Relaxed point defects in HgMg3Te4 (I-42m)

Each is one defect in a periodic cell, named by the atoms that it adds and removes. Nearby atoms may have rearranged, and its site needn't be the most stable one. Unless it was free, the lattice is the bulk crystal's, which may come from another functional.

One interstitial Mg atom (Hg16Mg49Te64, charge +2), relaxed in r2SCAN+rVV10:
129
Lattice="0 -12.9193 -12.9138 -12.9193 0 -12.9138 12.9193 0 -12.9138" pbc="T T T"
Te -1.58 -11.341 -33.936
Hg 3.203 -9.719 -32.278
Te -4.858 -11.322 -30.655
Te -1.606 -8.069 -30.656
Te 1.575 -11.342 -30.637
Mg -0.011 -9.691 -29.066
Mg 6.444 -9.664 -29.037
Mg 3.253 -6.476 -29.039
Te -8.092 -11.266 -27.476
Te -1.651 -11.277 -27.48
Te 4.798 -11.266 -27.484
Te -4.765 -8.162 -27.493
Te 1.654 -8.124 -27.485
Te -1.661 -4.839 -27.468
Hg 6.479 -12.865 -25.875
Hg 0.055 -6.45 -25.873
Mg -3.203 -9.726 -25.796
Mg 3.224 -9.696 -25.813
Mg 3.224 -3.232 -25.833
Te -11.295 -11.297 -24.201
Te -4.833 -11.322 -24.229
Te 1.628 -11.295 -24.2
Te 8.105 -11.273 -24.197
Te -8.105 -8.102 -24.185
Te -1.605 -8.1 -24.226
Te 4.817 -8.102 -24.199
Te -4.824 -4.827 -24.183
Te 1.643 -4.819 -24.197
Te -1.628 -1.626 -24.2
Mg -6.465 -6.465 -22.663
Mg 3.257 -12.889 -22.625
Mg 9.699 -12.904 -22.619
Mg -6.458 -9.837 -22.591
Mg 0.032 -9.666 -22.625
Mg 6.461 -9.681 -22.619
Mg 12.902 -9.702 -22.623
Mg -3.09 -6.474 -22.586
Mg 3.237 -6.461 -22.62
Mg 0.013 -3.221 -22.622
Mg 3.215 -0.02 -22.619
Te -1.576 -11.352 -21.082
Te -8.079 -11.369 -20.994
Te 4.883 -11.326 -21.023
Te -11.366 -8.08 -20.995
Te -4.866 -8.065 -21.034
Te 1.594 -8.038 -21.023
Te 8.038 -8.042 -21.03
Te -8.063 -4.864 -21.035
Te 4.878 -4.884 -21.03
Te -1.556 -4.845 -20.995
Te -4.844 -1.557 -20.994
Te 1.576 -1.583 -21.02
Mg 6.472 -12.884 -19.381
Hg 3.234 -9.688 -19.404
Hg 9.681 -9.691 -19.427
Mg 6.458 -6.463 -19.384
Mg 12.875 -6.483 -19.384
Mg 0.036 -6.448 -19.382
Hg -3.202 -3.205 -19.364
Hg 3.233 -3.239 -19.425
Mg -0.001 -0.002 -19.375
Mg 6.44 -0.046 -19.381
Mg -6.463 -6.462 -19.303
Hg -2.964 -9.974 -19.111
Te 1.585 -11.333 -17.763
Te -4.923 -11.36 -17.711
Te -8.065 -8.064 -17.744
Te -1.571 -8.01 -17.717
Te 4.871 -8.049 -17.748
Te -11.36 -4.923 -17.712
Te -4.861 -4.857 -17.747
Te 1.596 -4.858 -17.742
Te 8.045 -4.875 -17.747
Te -8.01 -1.569 -17.715
Te -1.58 -1.579 -17.723
Te 4.852 -1.605 -17.739
Mg 0.022 -9.692 -16.151
Mg 6.452 -9.698 -16.184
Mg 3.222 -6.467 -16.185
Mg 9.691 -6.458 -16.184
Mg 0.002 -3.236 -16.153
Mg 6.461 -3.23 -16.182
Mg -3.237 0.001 -16.153
Mg 3.229 -0.006 -16.153
Mg 3.225 -12.895 -16.15
Mg -3.264 -6.454 -16.132
Mg -6.457 -3.263 -16.129
Mg 12.885 -3.238 -16.144
Mg 9.685 -0.033 -16.145
Te -1.655 -11.27 -14.589
Te -4.816 -8.109 -14.552
Te 1.654 -8.093 -14.563
Te -1.663 -4.808 -14.578
Te 4.76 -4.769 -14.577
Te -11.268 -1.659 -14.59
Te -4.808 -1.662 -14.577
Te 1.645 -1.65 -14.568
Te 8.087 -1.664 -14.558
Te -8.108 -4.822 -14.55
Hg 6.458 -6.464 -13.201
Mg 3.161 -9.759 -12.968
Hg -0.058 -6.479 -12.967
Mg 9.751 -3.171 -12.96
Hg -6.483 -0.062 -12.964
Hg -0.002 -0.005 -12.955
Mg -3.226 -9.695 -12.92
Hg -6.46 -6.464 -12.919
Mg -3.233 -3.233 -12.908
Mg 3.2 -3.199 -12.884
Te -1.648 -8.105 -11.285
Te -4.823 -4.821 -11.287
Te 1.599 -4.826 -11.318
Te -8.11 -1.65 -11.283
Te -1.638 -1.636 -11.291
Te 4.825 -1.603 -11.313
Mg -3.242 -6.463 -9.707
Mg 3.081 -6.453 -9.678
Mg -0.037 -3.259 -9.716
Mg -6.465 -3.242 -9.705
Mg 6.45 -3.09 -9.674
Mg -3.263 -0.038 -9.715
Te 1.571 -1.577 -8.168
Te -1.596 -4.886 -8.111
Te -4.885 -1.6 -8.107
Hg -3.233 -3.238 -6.488
Mg -0.003 -0.005 -6.485
Hg 2.951 -2.966 -6.197
Te -1.59 -1.592 -4.843
Hg 0.001 -0.003 -0.077

One Hg vacancy (Hg15Mg48Te64, charge -2), relaxed in r2SCAN+rVV10:
127
Lattice="0 -12.9193 -12.9138 -12.9193 0 -12.9138 12.9193 0 -12.9138" pbc="T T T"
Te -1.571 -11.347 -33.969
Mg 6.456 -12.918 -32.277
Hg -3.194 -9.724 -32.337
Mg 0.003 -6.464 -32.278
Te 1.589 -11.332 -30.654
Te -4.869 -11.32 -30.647
Te -1.6 -8.052 -30.645
Mg 3.237 -12.916 -29.063
Mg 0.004 -9.685 -29.064
Mg -6.48 -9.704 -29.045
Mg -3.219 -6.442 -29.044
Te -8.138 -11.272 -27.477
Te -1.652 -11.273 -27.472
Te 4.818 -11.28 -27.458
Te -4.814 -8.109 -27.476
Te 1.64 -8.103 -27.461
Te -1.653 -4.786 -27.473
Mg -3.24 -9.686 -25.815
Mg 3.236 -9.684 -25.82
Hg -6.459 -6.463 -25.82
Hg -0.001 -6.399 -25.839
Mg -9.78 -9.784 -25.739
Mg -3.14 -3.141 -25.735
Te -11.419 -11.421 -24.333
Te -1.502 -1.505 -24.327
Te -4.832 -11.291 -24.194
Te 1.639 -11.28 -24.181
Te 8.132 -11.278 -24.178
Te -8.113 -8.115 -24.205
Te -1.637 -8.095 -24.192
Te 4.82 -8.098 -24.178
Te -4.808 -4.81 -24.203
Te 1.64 -4.792 -24.181
Mg -9.772 -12.822 -22.696
Mg -12.818 -9.771 -22.697
Mg -0.106 -3.156 -22.691
Mg -3.149 -0.103 -22.69
Mg -3.242 -12.917 -22.59
Mg -6.475 -9.693 -22.605
Mg -0.009 -9.685 -22.589
Mg 6.479 -9.703 -22.613
Mg -9.69 -6.476 -22.605
Mg -3.233 -6.451 -22.602
Mg 3.214 -6.442 -22.613
Mg -6.446 -3.231 -22.603
Te 1.571 -1.577 -21.056
Te -8.048 -11.354 -21.023
Te -1.584 -11.342 -20.998
Te 4.877 -11.329 -21.009
Te -11.35 -8.049 -21.022
Te -4.881 -8.046 -21.015
Te 1.588 -8.044 -21.008
Te 8.043 -8.044 -21.008
Te -8.042 -4.881 -21.016
Te -1.572 -4.878 -21.016
Te 4.876 -4.879 -21.011
Te -4.874 -1.571 -21.018
Hg -9.684 -9.687 -19.409
Hg -3.235 -9.686 -19.357
Mg -6.461 -6.462 -19.36
Mg -0.005 -6.462 -19.359
Mg 6.46 -6.46 -19.363
Hg -9.683 -3.237 -19.36
Hg -3.236 -3.237 -19.403
Hg 3.197 -3.198 -19.424
Mg -6.459 -0.004 -19.362
Mg 0.001 -0.002 -19.401
Hg 3.196 -9.724 -19.346
Te -4.869 -11.344 -17.721
Te 1.581 -11.335 -17.687
Te -8.053 -8.054 -17.724
Te -1.579 -8.057 -17.718
Te 4.868 -8.052 -17.734
Te -11.343 -4.869 -17.723
Te -4.873 -4.871 -17.722
Te 1.599 -4.87 -17.732
Te 8.05 -4.869 -17.733
Te -8.056 -1.579 -17.722
Te -1.589 -1.59 -17.741
Te 4.867 -1.602 -17.731
Mg -3.24 -0.008 -16.152
Mg -6.448 -9.691 -16.135
Mg -3.236 -6.478 -16.136
Mg 3.217 -6.48 -16.13
Mg -9.69 -6.449 -16.138
Mg -12.819 -3.157 -16.051
Mg -6.481 -3.236 -16.137
Mg -0.007 -3.241 -16.15
Mg 6.477 -3.219 -16.129
Mg -9.774 -0.103 -16.054
Mg -3.155 -12.819 -16.049
Mg -0.101 -9.772 -16.048
Te 1.651 -8.137 -14.56
Te 4.812 -4.816 -14.559
Te 1.649 -1.653 -14.557
Te 8.134 -1.653 -14.558
Te -4.822 -1.647 -14.551
Te -4.798 -8.128 -14.532
Te -8.128 -4.8 -14.531
Te -1.645 -4.823 -14.548
Te -1.494 -11.43 -14.413
Te -11.431 -1.495 -14.417
Mg -3.13 -9.79 -12.994
Mg -9.794 -3.132 -12.996
Hg -6.46 -6.462 -12.947
Hg 0 -6.524 -12.926
Mg -3.24 -3.239 -12.909
Mg 3.237 -3.238 -12.899
Hg -6.527 -0.005 -12.93
Hg -0.001 -0.003 -12.925
Hg 6.525 0 -12.921
Te -1.643 -8.13 -11.268
Te -4.824 -4.825 -11.266
Te 1.632 -4.828 -11.277
Te -8.133 -1.645 -11.27
Te -1.645 -1.644 -11.267
Te 4.826 -1.634 -11.275
Mg -3.217 -6.481 -9.7
Mg -6.481 -3.218 -9.702
Mg 0.002 -3.24 -9.676
Mg 3.234 -0.007 -9.674
Te -1.593 -4.879 -8.093
Te -4.881 -1.595 -8.093
Te 1.577 -1.583 -8.083
Hg -3.194 -3.195 -6.428
Mg -0.003 -0.002 -6.406
Te -1.585 -1.584 -4.767
